Relaxed structures: In0.6875Ga0.3125As0.8125P0.1875/In0.375Al0.625As on InP(001)

Each layer is strained to the substrate's lattice, and an alloy is one quasirandom cell.

A superlattice of the two layers (Al15As44Ga6In27P4), relaxed in r2SCAN:
96
Lattice="8.3226 0 0 0 8.3226 0 0 0 35.0706" pbc="T T T"
In 4.157 4.205 0.747
Ga 8.319 4.199 0.652
In 4.213 8.264 0.676
In 8.278 8.276 0.656
As 1.942 4.171 2.161
As 6.373 4.18 2.155
As 2.075 8.312 2.157
P 6.253 8.297 2.18
In 6.292 2.03 3.676
In 2.022 2.058 3.734
In 2.029 6.26 3.723
In 6.291 6.283 3.71
As 4.175 2.069 5.211
As 4.157 6.245 5.197
As 0.002 6.355 5.339
As 8.298 1.953 5.372
In 4.142 4.17 6.745
In 0.011 4.177 6.77
In 4.18 8.304 6.795
Ga 8.289 8.285 6.838
P 6.336 8.216 8.204
As 6.23 4.268 8.274
As 1.979 8.318 8.283
As 2.085 4.167 8.354
In 6.281 2.029 9.609
Ga 6.235 6.298 9.638
Ga 2.038 2.068 9.662
Ga 2.097 6.261 9.689
P 4.18 6.301 10.915
As 4.075 2.032 10.995
As 8.313 6.185 11.05
As 0.08 2.154 11.133
In 4.157 4.224 12.396
Ga 0.009 4.188 12.508
In 4.181 8.268 12.544
In 8.305 8.31 12.601
As 2.023 4.184 13.923
As 6.305 4.158 13.901
P 6.226 0.009 14.056
As 2.099 8.318 14.106
In 6.226 2.086 15.527
In 6.239 6.242 15.487
In 2.097 2.141 15.576
In 2.086 6.195 15.576
As 8.308 2.178 17.116
As 4.188 6.229 17.114
As 8.298 6.15 17.069
As 4.177 2.094 17.185
Al 4.178 4.196 18.497
Al 8.308 4.193 18.505
Al 4.168 8.287 18.481
In 8.321 8.3 18.55
As 2.086 4.267 19.83
As 6.239 4.264 19.861
As 2.211 8.223 19.956
As 6.115 8.225 19.966
In 2.126 2.122 21.347
In 6.199 2.116 21.364
Al 2.117 6.205 21.356
Al 6.208 6.209 21.369
As 0.004 6.237 22.664
As 0.005 2.076 22.838
As 4.16 6.122 22.784
As 4.157 2.184 22.965
In 0.002 4.2 24.328
Al 4.161 4.194 24.328
In 0.003 8.275 24.323
In 4.16 8.275 24.323
As 2.194 4.176 25.796
As 6.131 4.175 25.794
As 2.083 8.316 25.905
As 6.242 8.316 25.903
Al 2.118 2.113 27.185
Al 6.207 2.114 27.186
Al 2.118 6.217 27.177
Al 6.207 6.216 27.178
As 0.002 6.125 28.429
As 0.002 2.195 28.48
As 4.161 2.075 28.618
As 4.161 6.251 28.57
Al 0.005 4.192 29.918
Al 4.158 4.192 29.936
In 0 8.294 29.897
Al 4.162 8.292 29.978
As 2.077 4.259 31.279
As 6.248 4.263 31.257
As 2.152 8.226 31.393
As 6.171 8.227 31.392
In 2.078 2.115 32.798
In 6.245 2.13 32.778
Al 2.079 6.206 32.792
Al 6.244 6.196 32.779
As 4.168 6.203 34.125
As 8.316 6.142 34.167
As 4.171 2.101 34.318
As 8.313 2.176 34.351
